Relaxed structures from a DFT study of Mo(CO)6 adsorbed on Si(100)-(2×1), with one Cl on each dimer atom

They can include metastable forms and reference structures, such as a clean host or a free molecule. Learned potentials proposed many of the starting structures, and made any amorphous part.

A slab (C6Cl8H16MoO6Si56), relaxed in r2SCAN+rVV10 with the first 32 atoms held:
93
Lattice="10.8715 0 0 0 10.8715 0 0 0 32" pbc="T T F"
H 0.805 0.805 5.004
H 6.24 0.804 5
H 1.913 1.913 5.004
H 7.35 1.914 5
H 3.523 3.523 5.004
H 8.958 3.522 5
H 4.63 4.63 5.004
H 10.068 4.632 5
H 0.804 6.24 5
H 6.241 6.241 5.004
H 7.348 7.348 5.004
H 1.914 7.35 5
H 3.522 8.958 5
H 8.959 8.959 5.004
H 4.632 10.068 5
H 10.066 10.066 5.004
Si 0 0 5.927
Si 5.436 0 5.927
Si 2.718 2.718 5.927
Si 8.154 2.718 5.927
Si 0 5.436 5.927
Si 5.436 5.436 5.927
Si 2.718 8.154 5.927
Si 8.154 8.154 5.927
Si 4.077 1.359 7.286
Si 9.513 1.359 7.286
Si 1.359 4.077 7.286
Si 6.795 4.077 7.286
Si 4.077 6.795 7.286
Si 9.513 6.795 7.286
Si 1.359 9.513 7.286
Si 6.795 9.513 7.286
Si 8.132 0.022 8.643
Si 5.458 2.696 8.642
Si 10.85 2.74 8.643
Si 8.176 5.414 8.643
Si 2.696 5.458 8.642
Si 0.022 8.132 8.643
Si 5.415 8.176 8.643
Si 2.74 10.85 8.643
Si 1.359 1.359 9.923
Si 4.077 4.077 9.921
Si 6.796 6.795 9.923
Si 9.513 9.513 9.922
Si 6.795 1.359 10.077
Si 9.512 4.077 10.078
Si 1.359 6.795 10.077
Si 4.077 9.513 10.078
Si 2.719 2.719 11.243
Si 5.436 5.435 11.243
Si 8.155 8.154 11.246
Si 0 10.87 11.245
Si 5.437 0.001 11.475
Si 8.153 2.717 11.475
Si -0.001 5.437 11.473
Si 2.717 8.155 11.473
Si 9.578 1.292 12.726
Si 4.012 1.426 12.724
Si 1.423 4.011 12.723
Si 6.728 4.142 12.725
Si 4.143 6.731 12.722
Si 9.447 6.86 12.727
Si 6.862 9.448 12.727
Si 1.294 9.578 12.727
Si 2.216 0.505 13.937
Si 0.505 2.213 13.936
Si 4.932 3.222 13.939
Si 3.221 4.933 13.931
Si 7.649 5.938 13.938
Si 5.94 7.649 13.937
Si 10.37 8.655 13.942
Si 8.659 10.367 13.942
Cl 2.711 0.008 15.87
Cl 0.011 2.714 15.87
Cl 5.42 2.734 15.877
Cl 2.716 5.439 15.868
Cl 8.147 5.443 15.871
Cl 5.437 8.143 15.87
Cl 0 8.155 15.879
Cl 8.161 10.864 15.877
O 10.642 5.17 18.068
O 2.978 8.445 18.106
O 4.188 4.074 18.831
C 0.604 5.503 18.773
C 2.651 7.599 18.799
C 3.423 4.805 19.26
Mo 2.063 6.11 20.086
C 0.719 7.403 20.945
C 1.475 4.639 21.395
C 3.493 6.722 21.427
O 10.845 8.12 21.426
O 1.148 3.824 22.123
O 4.284 7.064 22.176

A slab (C6Cl8H16MoO6Si56), relaxed in r2SCAN+rVV10 with the first 32 atoms held:
93
Lattice="10.8715 0 0 0 10.8715 0 0 0 32" pbc="T T F"
H 0.805 0.805 5.004
H 6.24 0.804 5
H 1.913 1.913 5.004
H 7.35 1.914 5
H 3.523 3.523 5.004
H 8.958 3.522 5
H 4.63 4.63 5.004
H 10.068 4.632 5
H 0.804 6.24 5
H 6.241 6.241 5.004
H 7.348 7.348 5.004
H 1.914 7.35 5
H 3.522 8.958 5
H 8.959 8.959 5.004
H 4.632 10.068 5
H 10.066 10.066 5.004
Si 0 0 5.927
Si 5.436 0 5.927
Si 2.718 2.718 5.927
Si 8.154 2.718 5.927
Si 0 5.436 5.927
Si 5.436 5.436 5.927
Si 2.718 8.154 5.927
Si 8.154 8.154 5.927
Si 4.077 1.359 7.286
Si 9.513 1.359 7.286
Si 1.359 4.077 7.286
Si 6.795 4.077 7.286
Si 4.077 6.795 7.286
Si 9.513 6.795 7.286
Si 1.359 9.513 7.286
Si 6.795 9.513 7.286
Si 8.138 0.018 8.642
Si 5.453 2.703 8.642
Si 10.854 2.734 8.642
Si 8.169 5.419 8.642
Si 2.696 5.465 8.643
Si 0.028 8.132 8.643
Si 5.407 8.177 8.643
Si 2.74 10.843 8.643
Si 1.359 1.346 9.925
Si 4.076 4.091 9.925
Si 6.78 6.795 9.924
Si 9.525 9.513 9.925
Si 6.787 1.352 10.062
Si 9.52 4.085 10.062
Si 1.375 6.811 10.087
Si 4.06 9.497 10.086
Si 2.717 2.719 11.227
Si 8.151 8.155 11.227
Si 5.415 5.456 11.269
Si 0.018 10.853 11.27
Si 8.153 2.719 11.432
Si 0.011 5.448 11.456
Si 2.717 8.155 11.535
Si 5.423 10.86 11.456
Si 9.566 1.307 12.687
Si 4.007 1.419 12.7
Si 1.427 4.019 12.701
Si 6.74 4.132 12.686
Si 9.451 6.864 12.699
Si 6.851 9.444 12.702
Si 4.141 6.73 12.814
Si 1.293 9.579 12.815
Si 2.194 0.579 13.946
Si 0.461 2.252 13.908
Si 4.974 3.186 13.906
Si 3.241 4.859 13.947
Si 7.684 5.899 13.908
Si 6.011 7.631 13.949
Si 10.29 8.678 13.943
Si 8.619 10.412 13.906
O 2.707 8.156 15.42
Cl 8.133 0.08 15.829
Cl 5.517 2.7 15.829
Cl 10.792 2.738 15.83
Cl 8.172 5.354 15.829
Cl 2.709 0.394 15.935
Cl 2.732 5.048 15.937
Cl 5.816 8.138 15.94
Cl 10.468 8.162 15.932
C 2.696 8.157 16.567
O 0.412 5.898 18.549
C 1.218 6.706 18.577
C 4.127 6.708 18.641
Mo 2.671 8.162 18.608
C 1.217 9.62 18.592
C 4.126 9.614 18.606
O 0.414 10.429 18.591
O 4.935 10.42 18.592
O 4.936 5.904 18.666
C 2.636 8.171 20.669
O 2.614 8.179 21.809

A slab (C6Cl8H16MoO6Si56), relaxed in r2SCAN+rVV10 with the first 32 atoms held:
93
Lattice="10.8715 0 0 0 10.8715 0 0 0 32" pbc="T T F"
H 0.805 0.805 5.004
H 6.24 0.804 5
H 1.913 1.913 5.004
H 7.35 1.914 5
H 3.523 3.523 5.004
H 8.958 3.522 5
H 4.63 4.63 5.004
H 10.068 4.632 5
H 0.804 6.24 5
H 6.241 6.241 5.004
H 7.348 7.348 5.004
H 1.914 7.35 5
H 3.522 8.958 5
H 8.959 8.959 5.004
H 4.632 10.068 5
H 10.066 10.066 5.004
Si 0 0 5.927
Si 5.436 0 5.927
Si 2.718 2.718 5.927
Si 8.154 2.718 5.927
Si 0 5.436 5.927
Si 5.436 5.436 5.927
Si 2.718 8.154 5.927
Si 8.154 8.154 5.927
Si 4.077 1.359 7.286
Si 9.513 1.359 7.286
Si 1.359 4.077 7.286
Si 6.795 4.077 7.286
Si 4.077 6.795 7.286
Si 9.513 6.795 7.286
Si 1.359 9.513 7.286
Si 6.795 9.513 7.286
Si 8.133 0.021 8.643
Si 5.458 2.696 8.643
Si 10.85 2.739 8.643
Si 8.176 5.414 8.643
Si 2.696 5.458 8.643
Si 0.022 8.132 8.643
Si 5.415 8.175 8.643
Si 2.74 10.85 8.643
Si 1.359 1.358 9.923
Si 4.079 4.078 9.921
Si 6.797 6.796 9.924
Si 9.513 9.512 9.923
Si 6.796 1.359 10.078
Si 9.513 4.077 10.078
Si 1.36 6.795 10.078
Si 4.079 9.513 10.078
Si 2.719 2.719 11.241
Si 5.439 5.435 11.244
Si 8.155 8.154 11.248
Si 0 10.87 11.245
Si 8.154 2.717 11.475
Si 0 5.437 11.475
Si 2.719 8.154 11.475
Si 5.439 10.87 11.475
Si 9.578 1.292 12.727
Si 4.012 1.426 12.72
Si 1.425 4.011 12.722
Si 6.731 4.143 12.726
Si 4.146 6.73 12.724
Si 9.449 6.86 12.73
Si 6.862 9.446 12.731
Si 1.295 9.579 12.727
Si 2.217 0.508 13.934
Si 0.505 2.215 13.935
Si 4.935 3.218 13.937
Si 3.225 4.931 13.931
Si 7.654 5.936 13.945
Si 5.941 7.647 13.942
Si 10.374 8.655 13.944
Si 8.661 10.366 13.945
Cl 2.712 0.014 15.867
Cl 0.013 2.716 15.869
Cl 5.43 2.719 15.869
Cl 2.722 5.44 15.867
Cl 8.154 5.44 15.879
Cl 5.434 8.14 15.877
Cl 0.007 8.154 15.879
Cl 8.166 10.862 15.881
O 2.93 8.599 18.109
O 0.097 5.034 18.25
O 4.734 4.461 18.655
C 2.749 7.718 18.812
C 0.954 5.42 18.897
C 3.901 5.063 19.15
Mo 2.444 6.157 20.108
C 1.028 7.259 21.105
C 3.885 6.934 21.346
C 2.174 4.593 21.415
O 0.245 7.876 21.662
O 4.68 7.374 22.037
O 2.039 3.722 22.14

A slab (C6Cl8H16MoO6Si56), relaxed in r2SCAN+rVV10 with the first 32 atoms held:
93
Lattice="10.8715 0 0 0 10.8715 0 0 0 32" pbc="T T F"
H 0.805 0.805 5.004
H 6.24 0.804 5
H 1.913 1.913 5.004
H 7.35 1.914 5
H 3.523 3.523 5.004
H 8.958 3.522 5
H 4.63 4.63 5.004
H 10.068 4.632 5
H 0.804 6.24 5
H 6.241 6.241 5.004
H 7.348 7.348 5.004
H 1.914 7.35 5
H 3.522 8.958 5
H 8.959 8.959 5.004
H 4.632 10.068 5
H 10.066 10.066 5.004
Si 0 0 5.927
Si 5.436 0 5.927
Si 2.718 2.718 5.927
Si 8.154 2.718 5.927
Si 0 5.436 5.927
Si 5.436 5.436 5.927
Si 2.718 8.154 5.927
Si 8.154 8.154 5.927
Si 4.077 1.359 7.286
Si 9.513 1.359 7.286
Si 1.359 4.077 7.286
Si 6.795 4.077 7.286
Si 4.077 6.795 7.286
Si 9.513 6.795 7.286
Si 1.359 9.513 7.286
Si 6.795 9.513 7.286
Si 8.132 0.022 8.643
Si 5.458 2.696 8.643
Si 10.85 2.74 8.643
Si 8.176 5.414 8.643
Si 2.696 5.458 8.642
Si 0.022 8.132 8.643
Si 5.414 8.176 8.642
Si 2.739 10.851 8.643
Si 1.358 1.359 9.924
Si 4.075 4.077 9.921
Si 6.795 6.796 9.921
Si 9.513 9.513 9.923
Si 6.795 1.358 10.077
Si 9.513 4.076 10.077
Si 1.359 6.795 10.077
Si 4.077 9.513 10.077
Si 10.87 0.001 11.247
Si 2.717 2.718 11.245
Si 5.435 5.438 11.24
Si 8.155 8.153 11.245
Si 5.436 0 11.475
Si 8.155 2.716 11.474
Si 0 5.435 11.474
Si 2.718 8.155 11.473
Si 9.577 1.292 12.732
Si 4.012 1.425 12.725
Si 1.424 4.011 12.726
Si 6.727 4.142 12.717
Si 4.141 6.729 12.723
Si 9.448 6.86 12.725
Si 6.862 9.448 12.726
Si 1.293 9.578 12.725
Si 2.216 0.502 13.938
Si 0.505 2.213 13.941
Si 4.933 3.225 13.934
Si 3.221 4.933 13.937
Si 7.652 5.933 13.934
Si 5.943 7.647 13.932
Si 10.372 8.654 13.941
Si 8.658 10.363 13.945
Cl 2.717 0.006 15.872
Cl 0.012 2.707 15.878
Cl 5.43 2.732 15.867
Cl 2.738 5.433 15.872
Cl 8.146 5.421 15.864
Cl 5.449 8.149 15.872
Cl 0.004 8.153 15.872
Cl 8.153 10.85 15.883
O 5.302 0.314 18.069
O 8.317 7.809 18.206
O 3.78 6.918 18.703
C 5.528 10.328 18.789
C 7.455 8.155 18.868
C 4.566 7.592 19.183
Mo 5.945 8.809 20.103
C 7.295 10.023 21.062
C 6.376 7.292 21.421
C 4.467 9.489 21.355
O 8.043 10.699 21.598
O 3.647 9.871 22.05
O 6.617 6.449 22.152
